Relaxed structures from a DFT study of these cases:
- tetrakis(dimethylamido)hafnium adsorbed on a full inhibitor layer of dichlorodimethylsilane (bound by SiMe2Cl2 + H* → SiC2H6Cl* + HCl; 2.8 per nm²) on amorphous SiO2 with 4.1 OH per nm²
- the reaction O-H* + Hf(NMe2)4 → O-Hf(NMe2)3* + HNMe2 (Hf(NMe2)4 = tetrakis(dimethylamido)hafnium) at a full inhibitor layer of dichlorodimethylsilane (bound by SiMe2Cl2 + H* → SiC2H6Cl* + HCl; 2.8 per nm²) on amorphous SiO2 with 4.1 OH per nm²
- the reaction O-[C2H6ClSi]* + Hf(NMe2)4 → O-Hf(NMe2)3* + [C2H6ClSi]NMe2 (Hf(NMe2)4 = tetrakis(dimethylamido)hafnium) at a full inhibitor layer of dichlorodimethylsilane (bound by SiMe2Cl2 + H* → SiC2H6Cl* + HCl; 2.8 per nm²) on amorphous SiO2 with 4.1 OH per nm²
- tetrakis(dimethylamido)hafnium adsorbed on a full inhibitor layer of dichlorodimethylsilane (bound by SiMe2Cl2 + H* → SiC2H6Cl* + HCl; 2.8 per nm²), less one molecule per cell, on amorphous SiO2 with 4.1 OH per nm²
- the reaction O-H* + Hf(NMe2)4 → O-Hf(NMe2)3* + HNMe2 (Hf(NMe2)4 = tetrakis(dimethylamido)hafnium) at a full inhibitor layer of dichlorodimethylsilane (bound by SiMe2Cl2 + H* → SiC2H6Cl* + HCl; 2.8 per nm²), less one molecule per cell, on amorphous SiO2 with 4.1 OH per nm²
- the reaction O-[C2H6ClSi]* + Hf(NMe2)4 → O-Hf(NMe2)3* + [C2H6ClSi]NMe2 (Hf(NMe2)4 = tetrakis(dimethylamido)hafnium) at a full inhibitor layer of dichlorodimethylsilane (bound by SiMe2Cl2 + H* → SiC2H6Cl* + HCl; 2.8 per nm²), less one molecule per cell, on amorphous SiO2 with 4.1 OH per nm²

They can include metastable forms and reference structures, such as a clean host or a free molecule. Learned potentials proposed many of the starting structures, and made any amorphous part.

A slab (C16Cl4H56HfN4O60Si33), relaxed in r2SCAN+rVV10 with the first 34 atoms held:
174
Lattice="12.0481 0 0 -0.1842 12.0409 0 0 0 32.5" pbc="T T F"
H 6.495 8.504 6
H 1.397 2.37 6.221
H 5.891 4.253 6.189
H 11.44 11.547 6.236
O 0.269 11.591 6.618
O 0.771 2.226 6.933
O 8.161 3.645 7.092
H 10.633 4.226 7.212
Si 6.606 3.958 7.436
Si 6.571 8.685 7.449
Si 0.771 0.764 7.654
O 7.192 10.182 7.744
H 2.94 4.14 7.884
Si 9.444 3.98 8.027
O 5.941 2.668 8.148
O 7.549 7.546 8.092
O 5.076 8.57 8.086
O 2.237 0.405 8.21
O 6.488 5.182 8.481
O 9.145 0.083 8.704
O 11.695 0.874 8.784
O 9.067 5.368 8.81
O 3.884 10.753 8.875
O 9.703 2.679 8.951
Si 7.654 6.183 8.968
Si 7.948 10.878 9.001
Si 3.326 0.06 9.347
Si 10.2 1.178 9.301
Si 4.285 9.267 9.312
O 8.806 9.659 9.647
O 2.968 8.441 9.835
O 6.863 11.426 10.101
O 5.329 9.28 10.562
O 2.308 11.819 10.685
Si 3.005 4.301 9.331
O 2.997 5.895 9.476
O 4.476 1.166 9.666
Si 5.369 2.521 9.681
O 4.373 3.748 9.988
O 1.784 3.611 10.15
O 7.307 6.486 10.503
Si 2.849 7.029 10.586
O 10.295 1.061 10.905
O 6.509 2.66 10.858
Si 9.229 9.498 11.204
O 1.403 6.804 11.301
O 10.701 10.075 11.437
O 11.727 3.207 11.555
O 4.142 7.033 11.579
Si 1.295 3.307 11.666
O 9.053 7.981 11.719
Si 7.098 11.447 11.725
Si 10.455 2.294 11.942
O 9.034 3.125 11.879
Si 7.704 7.104 11.929
Si 4.984 8.4 11.922
Si 2.021 0.319 12.125
O 7.847 0.853 12.101
Si 7.554 2.428 12.096
O 8.226 10.377 12.096
O 2.025 1.954 12.21
O 0.307 11.927 12.32
O 6.437 7.96 12.498
O 1.651 4.577 12.646
Si 1.119 6.117 12.748
Si 11.453 10.668 12.737
O 5.917 11.135 12.789
H 5.43 5.118 12.94
O 8.044 5.902 12.936
O 3.963 9.236 12.85
O 0.38 9.435 13.126
O 2.777 11.6 13.192
O 10.729 1.781 13.435
O 11.655 6.111 13.354
O 7.129 2.821 13.62
H 9.317 3.654 13.777
H 3.891 5.318 13.764
O 1.867 7.159 13.767
C 4.895 4.905 13.866
Si 3.346 10.275 13.931
O 10.427 11.223 13.887
H 4.816 3.822 13.977
Si 1.11 8.54 14.253
Si 8.569 5.61 14.433
Si 5.919 11.278 14.432
Si 10.25 0.668 14.514
O 9.405 4.23 14.543
O 6.127 0.786 14.811
O 8.705 1.008 14.795
Si 11.238 6.594 14.878
O 9.636 6.739 14.917
O 2.251 9.497 14.854
O 4.5 10.716 14.946
Si 7.321 1.869 14.998
O -0.109 8.037 15.194
O 7.08 10.44 15.181
H 2.45 4.207 15.35
Si 5.661 5.644 15.372
O 7.304 5.611 15.43
Cl 5.174 7.66 15.428
Cl 1.901 0.531 15.753
O 11.064 0.862 15.885
H 1.131 3.224 15.964
O 11.783 5.618 16.037
C 1.903 3.939 16.258
H 2.61 7.263 16.329
H 9.345 8.731 16.348
O 7.151 2.569 16.409
H 11.448 9.951 16.359
H 4.682 1.48 16.624
H 7.938 7.71 16.654
H 10.538 3.794 16.785
Si 7.368 10.101 16.767
Si 0.177 0.256 16.858
H 2.592 3.438 16.934
H 4.976 3.852 16.876
H 8.241 4.33 16.936
C 5.035 4.94 16.937
Si 1.068 5.411 16.981
C 8.443 8.627 16.95
H 9.56 2.37 17.138
H 4.047 5.324 17.173
C 2.03 6.974 17.206
C 11.845 10.499 17.211
H 4.994 9.637 17.362
C 9.89 3.33 17.528
H 1.344 7.784 17.458
H 0.767 10.07 17.472
Cl 8.526 11.655 17.53
H 4.069 0.139 17.59
C 4.358 1.199 17.626
H 9.726 6.03 17.705
N 8.711 4.167 17.824
H 5.701 5.204 17.762
C 5.856 10.105 17.832
H 3.436 1.751 17.867
H 2.725 6.859 18.04
H 8.739 8.543 17.999
H 11.16 10.355 18.049
H 5.612 11.137 18.092
H 0.532 2.264 18.29
C 0.32 1.205 18.43
H 10.447 3.168 18.444
C 9.068 5.476 18.381
N 5.38 1.458 18.607
Hf 7.061 2.626 18.593
H 8.159 6.051 18.55
H 6.083 9.57 18.759
Cl 0.464 4.967 18.919
H 1.13 0.774 19.025
H 11.441 1.107 19
H 4.189 3.689 19.259
H 9.592 5.354 19.328
N 6.194 4.07 19.79
H 4.498 5.341 19.816
C 4.896 1.075 19.926
N 8.287 1.719 19.966
C 4.771 4.282 19.964
H 7.125 11.894 19.999
H 4.598 12.024 20.012
H 3.912 1.521 20.13
H 9.529 3.395 20.318
C 8.074 0.405 20.542
H 8.812 11.846 20.515
H 5.576 1.406 20.714
H 10.249 1.846 20.749
C 9.304 2.411 20.731
H 7.977 4.708 20.726
H 6.712 5.938 20.653
C 6.902 4.858 20.778
H 4.45 4.014 20.982
H 7.763 0.478 21.596
H 8.999 2.555 21.779
H 6.583 4.597 21.799

A slab (C14Cl4H49HfN3O60Si33), relaxed in r2SCAN+rVV10 with the first 34 atoms held:
164
Lattice="12.0481 0 0 -0.1842 12.0409 0 0 0 32.5" pbc="T T F"
H 6.495 8.504 6
H 1.397 2.37 6.221
H 5.891 4.253 6.189
H 11.44 11.547 6.236
O 0.269 11.591 6.618
O 0.771 2.226 6.933
O 8.161 3.645 7.092
H 10.633 4.226 7.212
Si 6.606 3.958 7.436
Si 6.571 8.685 7.449
Si 0.771 0.764 7.654
O 7.192 10.182 7.744
H 2.94 4.14 7.884
Si 9.444 3.98 8.027
O 5.941 2.668 8.148
O 7.549 7.546 8.092
O 5.076 8.57 8.086
O 2.237 0.405 8.21
O 6.488 5.182 8.481
O 9.145 0.083 8.704
O 11.695 0.874 8.784
O 9.067 5.368 8.81
O 3.884 10.753 8.875
O 9.703 2.679 8.951
Si 7.654 6.183 8.968
Si 7.948 10.878 9.001
Si 3.326 0.06 9.347
Si 10.2 1.178 9.301
Si 4.285 9.267 9.312
O 8.806 9.659 9.647
O 2.968 8.441 9.835
O 6.863 11.426 10.101
O 5.329 9.28 10.562
O 2.308 11.819 10.685
Si 3.014 4.307 9.332
O 3.009 5.898 9.498
O 4.477 1.166 9.668
Si 5.371 2.521 9.677
O 4.38 3.748 9.989
O 1.793 3.611 10.144
O 7.29 6.482 10.503
Si 2.838 7.037 10.601
O 6.528 2.668 10.835
O 10.312 1.058 10.9
Si 9.21 9.477 11.207
O 1.386 6.811 11.303
O 10.698 10.013 11.429
O 11.726 3.227 11.526
O 4.111 7.06 11.618
Si 1.29 3.316 11.655
O 9.022 7.965 11.724
Si 7.114 11.466 11.722
Si 10.48 2.291 11.932
O 9.069 3.141 11.866
Si 7.669 7.096 11.939
Si 4.967 8.423 11.935
O 7.91 0.865 12.033
Si 7.591 2.433 12.05
Si 1.992 0.321 12.114
O 8.213 10.368 12.099
O 1.993 1.953 12.206
O 0.284 11.895 12.255
O 6.415 7.974 12.507
O 1.635 4.582 12.641
Si 1.097 6.12 12.749
Si 11.476 10.616 12.703
O 5.928 11.246 12.808
O 3.973 9.307 12.852
O 7.983 5.902 12.959
H 5.374 5.067 13.05
O 0.421 9.404 13.106
O 2.691 11.629 13.245
O 11.628 6.125 13.344
O 10.792 1.764 13.414
O 7.159 2.787 13.575
H 9.354 3.814 13.661
O 1.866 7.136 13.775
H 3.831 5.2 13.883
Si 3.318 10.309 13.949
O 10.474 11.171 13.866
C 4.854 4.837 13.981
H 4.827 3.752 14.101
Si 1.118 8.517 14.264
Si 5.901 11.351 14.45
Si 10.327 0.624 14.471
O 9.361 4.262 14.516
Si 8.513 5.64 14.469
O 8.759 0.901 14.69
O 6.187 0.837 14.93
Si 7.458 1.858 14.929
Si 11.182 6.599 14.867
O 9.581 6.799 14.9
O 2.254 9.482 14.868
O 4.465 10.814 14.941
O -0.115 8.02 15.194
O 7.019 10.446 15.196
H 2.276 4.094 15.265
Cl 5.056 7.642 15.445
Si 5.616 5.636 15.461
O 7.251 5.658 15.462
O 11.148 0.814 15.837
H 0.962 3.099 15.88
O 11.663 5.575 16.009
C 1.741 3.806 16.175
Cl 2.002 0.332 16.342
O 7.507 2.625 16.315
H 2.518 7.102 16.388
H 11.335 9.883 16.388
H 9.178 8.766 16.552
H 2.438 3.284 16.829
H 7.708 7.824 16.782
Si 7.199 10.192 16.807
Si 0.924 5.266 16.949
Si 0.041 0.171 17.014
C 4.972 4.956 17.039
H 5.191 3.891 17.107
H 3.891 5.078 17.066
C 8.243 8.716 17.109
C 1.923 6.794 17.25
H 4.786 1.632 17.258
C 11.574 10.42 17.304
H 9.39 4.486 17.433
H 8.619 6.066 17.54
H 1.25 7.611 17.517
H 4.951 9.454 17.507
H 5.1 11.209 17.576
Cl 8.31 11.822 17.564
H 0.408 9.952 17.748
C 5.623 10.272 17.766
H 5.404 5.456 17.903
H 10.738 10.305 17.996
C 8.901 5.186 18.125
H 2.607 6.639 18.086
H 8.472 8.618 18.172
C 4.562 1.708 18.326
H 0.242 2.181 18.426
Hf 7.532 2.628 18.364
C 11.921 1.164 18.547
H 3.751 2.441 18.453
H 4.163 0.737 18.65
H 10.866 1.221 18.835
N 7.754 4.577 18.77
Cl 0.255 4.739 18.837
H 5.853 10.221 18.834
H 9.66 5.496 18.855
N 5.735 2.074 19.093
H 6.849 6.395 19.35
H 0.432 0.694 19.36
C 7.171 5.43 19.773
N 8.748 1.98 19.913
H 7.788 0.118 20.179
H 9.822 3.777 20.167
H 6.297 4.954 20.224
H 9.521 0.096 20.543
C 5.44 2.087 20.515
C 8.606 0.707 20.595
H 7.889 5.658 20.576
H 4.644 2.809 20.749
C 9.662 2.822 20.665
H 10.646 2.348 20.794
H 5.095 1.1 20.856
H 6.326 2.356 21.092
H 8.39 0.866 21.663
H 9.273 3.024 21.676

A slab (C8Cl4H32O60Si33), relaxed in r2SCAN+rVV10 with the first 34 atoms held:
137
Lattice="12.0481 0 0 -0.1842 12.0409 0 0 0 27.5" pbc="T T F"
H 6.495 8.504 6
H 1.397 2.37 6.221
H 5.891 4.253 6.189
H 11.44 11.547 6.235
O 0.269 11.591 6.618
O 0.771 2.226 6.933
O 8.161 3.645 7.092
H 10.633 4.226 7.212
Si 6.606 3.958 7.436
Si 6.571 8.685 7.449
Si 0.771 0.764 7.654
O 7.192 10.182 7.743
H 2.94 4.14 7.884
Si 9.444 3.98 8.027
O 5.941 2.668 8.148
O 7.549 7.546 8.092
O 5.076 8.57 8.086
O 2.237 0.405 8.21
O 6.488 5.182 8.481
O 9.145 0.083 8.704
O 11.695 0.874 8.784
O 9.067 5.368 8.81
O 3.884 10.753 8.875
O 9.703 2.679 8.951
Si 7.654 6.183 8.968
Si 7.948 10.878 9
Si 3.326 0.06 9.347
Si 10.2 1.178 9.301
Si 4.285 9.267 9.312
O 8.806 9.659 9.647
O 2.968 8.441 9.835
O 6.863 11.426 10.101
O 5.329 9.28 10.562
O 2.308 11.819 10.685
Si 3.024 4.311 9.332
O 3.048 5.904 9.485
O 4.477 1.161 9.667
Si 5.368 2.514 9.664
O 4.381 3.738 9.995
O 1.799 3.638 10.154
O 7.298 6.473 10.511
Si 2.857 7.033 10.595
O 6.557 2.652 10.777
O 10.329 1.071 10.9
Si 9.209 9.471 11.207
O 1.408 6.8 11.288
O 10.694 10.017 11.426
O 11.739 3.247 11.536
O 4.12 7.061 11.625
Si 1.303 3.337 11.667
O 9.022 7.959 11.727
Si 7.119 11.465 11.725
O 9.081 3.155 11.848
Si 10.493 2.308 11.928
Si 7.663 7.098 11.95
Si 4.971 8.427 11.939
O 7.94 0.862 12.018
Si 7.61 2.429 11.988
Si 1.988 0.329 12.11
O 8.205 10.355 12.098
O 1.997 1.961 12.203
O 0.278 11.911 12.262
O 6.417 7.987 12.514
O 1.655 4.593 12.661
Si 1.124 6.137 12.747
Si 11.452 10.639 12.705
O 5.948 11.268 12.833
O 3.982 9.316 12.86
O 7.957 5.925 13.004
O 0.398 9.438 13.135
O 11.638 6.17 13.295
O 2.681 11.648 13.258
O 10.782 1.791 13.417
O 7.104 2.794 13.478
H 5.065 4.734 13.645
H 9.341 3.834 13.701
O 1.876 7.178 13.761
O 10.419 11.206 13.832
Si 3.328 10.325 13.946
Si 1.119 8.542 14.272
Si 10.308 0.65 14.473
Si 8.505 5.682 14.508
Si 5.909 11.372 14.481
O 9.273 4.248 14.571
O 8.75 0.994 14.722
C 4.754 4.546 14.676
H 3.694 4.805 14.748
Si 7.408 1.903 14.839
Si 11.227 6.602 14.836
O 6.166 0.876 14.932
H 4.863 3.481 14.882
O 9.627 6.795 14.9
O 2.25 9.522 14.874
O 4.463 10.836 14.947
O -0.096 8.027 15.214
O 7.023 10.501 15.256
O 7.302 5.726 15.566
Cl 4.932 7.518 15.581
O 11.168 0.782 15.812
H 1.983 1.279 15.883
O 11.802 5.51 15.862
Si 5.694 5.598 15.868
O 7.341 2.82 16.161
H 8.122 3.352 16.34
H 2.064 11.629 16.323
H 9.192 8.85 16.557
C 1.827 0.535 16.666
H 11.652 9.902 16.685
H 2.434 4.176 16.774
H 7.757 7.857 16.797
H 1.023 3.118 16.89
Si 7.206 10.244 16.883
Si 0.033 0.281 17.075
H 2.119 7.195 17.103
C 8.267 8.762 17.13
C 1.535 3.957 17.357
Si 0.427 5.427 17.359
H 4.914 9.471 17.445
H 2.394 0.845 17.546
C 11.573 10.568 17.547
C 5.473 5.187 17.652
H 5.098 11.216 17.682
Cl 8.221 11.873 17.678
H 5.762 4.152 17.838
C 1.319 6.98 17.819
C 5.593 10.249 17.792
H 0.65 7.84 17.859
H 4.434 5.323 17.96
H 10.585 10.448 17.99
H 8.526 8.647 18.185
H 6.097 5.837 18.268
H 0.273 10.26 18.282
H 1.833 3.656 18.362
Cl 11.539 1.461 18.68
Cl 10.897 5.176 18.669
H 1.778 6.859 18.804
H 5.792 10.098 18.856

A slab (C16Cl4H56HfN4O60Si33), relaxed in r2SCAN+rVV10 with the first 34 atoms held:
174
Lattice="12.0481 0 0 -0.1842 12.0409 0 0 0 32.5" pbc="T T F"
H 6.495 8.504 6
H 1.397 2.37 6.221
H 5.891 4.253 6.189
H 11.44 11.547 6.236
O 0.269 11.591 6.618
O 0.771 2.226 6.933
O 8.161 3.645 7.092
H 10.633 4.226 7.212
Si 6.606 3.958 7.436
Si 6.571 8.685 7.449
Si 0.771 0.764 7.654
O 7.192 10.182 7.744
H 2.94 4.14 7.884
Si 9.444 3.98 8.027
O 5.941 2.668 8.148
O 7.549 7.546 8.092
O 5.076 8.57 8.086
O 2.237 0.405 8.21
O 6.488 5.182 8.481
O 9.145 0.083 8.704
O 11.695 0.874 8.784
O 9.067 5.368 8.81
O 3.884 10.753 8.875
O 9.703 2.679 8.951
Si 7.654 6.183 8.968
Si 7.948 10.878 9.001
Si 3.326 0.06 9.347
Si 10.2 1.178 9.301
Si 4.285 9.267 9.312
O 8.806 9.659 9.647
O 2.968 8.441 9.835
O 6.863 11.426 10.101
O 5.329 9.28 10.562
O 2.308 11.819 10.685
Si 2.998 4.314 9.332
O 3.023 5.907 9.488
O 4.48 1.16 9.67
Si 5.361 2.523 9.665
O 4.353 3.733 9.992
O 1.758 3.657 10.149
O 7.333 6.478 10.52
Si 2.843 7.034 10.602
O 6.551 2.696 10.775
O 10.337 1.077 10.906
Si 9.218 9.509 11.21
O 1.398 6.782 11.316
O 10.676 10.118 11.432
O 11.76 3.208 11.641
O 4.119 7.056 11.62
Si 1.324 3.34 11.68
O 9.056 7.994 11.728
Si 7.115 11.475 11.719
O 9.094 3.141 11.863
Si 4.983 8.415 11.926
O 7.919 0.879 11.968
Si 10.497 2.267 11.994
Si 7.604 2.444 11.983
Si 7.703 7.119 11.952
Si 2.002 0.365 12.096
O 8.201 10.371 12.11
O 2.075 1.988 12.184
O 0.277 12.009 12.265
O 6.433 7.987 12.5
O 1.728 4.585 12.669
Si 11.474 10.713 12.701
Si 1.164 6.11 12.787
O 3.991 9.322 12.825
O 5.941 11.264 12.82
O 8.041 5.984 13.026
O 0.487 9.509 12.974
O 2.698 11.686 13.237
O 10.727 1.749 13.498
O 7.092 2.795 13.477
H 9.327 3.868 13.53
O 11.726 6.043 13.461
O 1.9 7.21 13.749
H 5.163 4.436 13.904
Si 3.326 10.342 13.885
O 10.519 11.214 13.921
Si 1.125 8.603 14.145
O 9.399 4.242 14.421
Si 8.604 5.646 14.508
Si 5.874 11.377 14.458
Si 10.232 0.625 14.587
O 8.616 0.824 14.603
Si 7.379 1.863 14.816
O 2.247 9.546 14.795
O 6.089 0.877 14.899
C 4.83 4.416 14.944
Si 11.313 6.658 14.938
O 4.432 10.835 14.92
H 0.898 1.791 15.018
H 3.778 4.707 14.957
O 9.71 6.726 15.037
O 11.903 8.172 15.039
H 4.912 3.394 15.317
O 6.915 10.44 15.284
H 2.295 2.819 15.362
O 7.392 5.693 15.549
Cl 5.02 7.478 15.465
C 1.361 2.428 15.773
H 0.681 3.265 15.942
Si 5.824 5.6 15.957
O 10.778 0.804 16.075
O 7.46 2.763 16.126
O -0.018 5.897 16.186
H 0.943 11.352 16.16
H 2.694 11.526 16.349
H 11.62 10.068 16.4
H 9.89 10.28 16.373
H 8.411 8.263 16.588
H 10.524 3.643 16.695
H 2.469 8.116 16.654
H 8.174 2.544 16.805
C 1.733 11.652 16.845
H 3.132 5.63 16.875
Si 6.85 10.155 16.9
H 9.001 4.451 17.039
C 10.724 9.995 17.02
Si 1.727 1.378 17.258
H 2.219 4.194 17.299
H 0.991 8.864 17.284
H 10.595 8.934 17.265
H 4.5 9.493 17.312
Si 0.95 6.363 17.444
C 1.693 8.048 17.416
C 7.814 8.67 17.403
C 9.813 3.87 17.493
C 2.389 5.227 17.566
H 4.735 11.228 17.593
H 7.107 7.904 17.727
C 5.186 10.241 17.706
H 1.718 10.986 17.707
Cl 7.679 11.934 17.729
C 5.734 5.44 17.803
Cl 3.581 1.965 18.042
N 9.316 2.648 18.115
H 5.346 4.461 18.091
Hf 10.427 0.776 18.151
H 0.161 3.619 18.17
H 10.291 4.526 18.226
H 6.737 5.544 18.22
H 5.094 6.204 18.245
H 8.475 8.899 18.24
N 10.8 10.81 18.217
H 2.183 8.17 18.388
H 7.395 3.437 18.528
N 0.562 1.591 18.624
H 2.824 5.258 18.566
H 5.335 10.059 18.775
C 0.465 3.018 19.019
C 8.255 3.003 19.05
Cl 11.853 6.32 19.178
H 0.271 9.674 19.175
C 11.288 10.027 19.334
H 1.426 3.376 19.396
H 10.686 9.121 19.499
H 7.908 2.125 19.592
H 1.04 11.838 19.56
C 1.053 0.837 19.817
H 11.768 3.141 19.802
H 8.592 3.751 19.784
H 8.91 10.643 20.012
N 9.849 0.56 20.161
H 1.985 1.281 20.177
H 11.278 10.613 20.25
H 0.3 0.88 20.6
C 8.966 11.463 20.725
H 10.266 2.536 20.782
H 7.935 11.739 21.002
C 9.915 1.585 21.183
H 8.934 1.775 21.642
H 9.449 11.09 21.642
H 10.59 1.294 22.006

A slab (C12Cl3H44HfN3O60Si32), relaxed in r2SCAN+rVV10 with the first 34 atoms held:
155
Lattice="12.0481 0 0 -0.1842 12.0409 0 0 0 32.5" pbc="T T F"
H 6.495 8.504 6
H 1.397 2.37 6.221
H 5.891 4.253 6.189
H 11.44 11.547 6.236
O 0.269 11.591 6.618
O 0.771 2.226 6.933
O 8.161 3.645 7.092
H 10.633 4.226 7.212
Si 6.606 3.958 7.436
Si 6.571 8.685 7.449
Si 0.771 0.764 7.654
O 7.192 10.182 7.744
H 2.94 4.14 7.884
Si 9.444 3.98 8.027
O 5.941 2.668 8.148
O 7.549 7.546 8.092
O 5.076 8.57 8.086
O 2.237 0.405 8.21
O 6.488 5.182 8.481
O 9.145 0.083 8.704
O 11.695 0.874 8.784
O 9.067 5.368 8.81
O 3.884 10.753 8.875
O 9.703 2.679 8.951
Si 7.654 6.183 8.968
Si 7.948 10.878 9.001
Si 3.326 0.06 9.347
Si 10.2 1.178 9.301
Si 4.285 9.267 9.312
O 8.806 9.659 9.647
O 2.968 8.441 9.835
O 6.863 11.426 10.101
O 5.329 9.28 10.562
O 2.308 11.819 10.685
Si 3.015 4.312 9.334
O 3.025 5.905 9.494
O 4.476 1.164 9.667
Si 5.365 2.519 9.663
O 4.377 3.744 9.991
O 1.795 3.635 10.16
O 7.31 6.47 10.515
Si 2.849 7.036 10.603
O 6.561 2.667 10.765
O 10.338 1.074 10.9
Si 9.221 9.479 11.204
O 1.407 6.806 11.318
O 10.708 10.023 11.413
O 11.747 3.247 11.561
O 4.124 7.059 11.621
Si 1.312 3.337 11.679
O 9.033 7.966 11.727
Si 7.127 11.471 11.721
O 9.088 3.159 11.847
Si 10.498 2.304 11.939
Si 7.676 7.105 11.949
Si 4.973 8.425 11.936
O 7.94 0.873 11.995
Si 7.613 2.439 11.975
Si 2.002 0.33 12.117
O 8.214 10.362 12.094
O 2.012 1.962 12.208
O 0.295 11.909 12.281
O 6.424 7.989 12.507
O 1.679 4.595 12.669
Si 11.452 10.643 12.706
Si 1.144 6.136 12.78
O 5.96 11.272 12.833
O 3.983 9.312 12.857
O 7.974 5.942 13.016
O 0.39 9.432 13.138
O 2.718 11.657 13.255
O 10.771 1.787 13.429
O 11.675 6.135 13.377
O 7.087 2.804 13.46
H 5.024 4.829 13.622
H 9.383 3.814 13.713
O 1.89 7.193 13.786
O 10.396 11.204 13.806
Si 3.341 10.326 13.947
Si 1.122 8.561 14.284
Si 10.283 0.638 14.481
Si 8.542 5.681 14.506
Si 5.922 11.373 14.479
O 9.301 4.244 14.574
O 8.706 0.981 14.673
C 4.754 4.619 14.659
Si 7.381 1.902 14.814
H 4.867 3.549 14.839
H 3.697 4.876 14.78
O 6.137 0.878 14.932
Si 11.255 6.614 14.902
O 9.651 6.791 14.925
O 2.253 9.546 14.877
O 4.495 10.797 14.949
O -0.083 8.052 15.242
O 7.062 10.526 15.246
Cl 5.102 7.595 15.521
O 7.352 5.681 15.586
H 1.77 1.247 15.756
Si 5.731 5.639 15.848
O 11.075 0.727 15.852
O 11.804 5.573 16.003
O 7.329 2.822 16.137
H 7.994 3.518 16.159
H 3.005 0.072 16.252
H 2.62 6.778 16.515
H 9.374 9.031 16.501
C 2.392 0.916 16.592
H 8.017 7.919 16.693
H 3.09 1.731 16.838
H 1.924 3.663 16.852
Si 7.292 10.25 16.857
C 8.456 8.846 17.062
H 1.553 7.947 17.297
Si 0.628 5.642 17.398
C 1.947 6.935 17.362
H 5.04 9.397 17.482
H 0.545 9.928 17.457
C 5.453 5.226 17.623
N 1.581 0.542 17.733
C 1.315 3.971 17.706
H 5.185 11.144 17.718
Cl 8.21 11.943 17.68
Hf 11.602 0.494 17.76
H 9.305 2.478 17.77
H 0.52 3.235 17.846
H 5.848 4.229 17.832
C 5.708 10.191 17.813
H 4.388 5.229 17.859
H 11.319 8.822 18
H 8.719 8.714 18.112
H 5.951 5.946 18.275
H 2.542 6.868 18.277
C -0.081 9.649 18.313
H 2.865 11.292 18.534
H 1.944 3.949 18.598
C 2.412 0.098 18.832
C 9.717 2.714 18.754
H 9.954 3.785 18.776
N 11.217 10.794 18.781
Cl 11.354 6.13 18.922
H 5.94 10.045 18.871
N 10.891 1.905 19.024
H 0.587 9.257 19.097
H 3.081 0.9 19.183
H 8.921 2.531 19.491
H 1.617 11.812 19.676
H 9.733 9.69 19.817
C 10.463 10.499 19.977
C 11.506 2.244 20.29
H 11.821 3.297 20.322
H 9.915 11.38 20.313
H 0.341 1.625 20.47
H 11.124 10.169 20.793
H 10.81 2.084 21.126
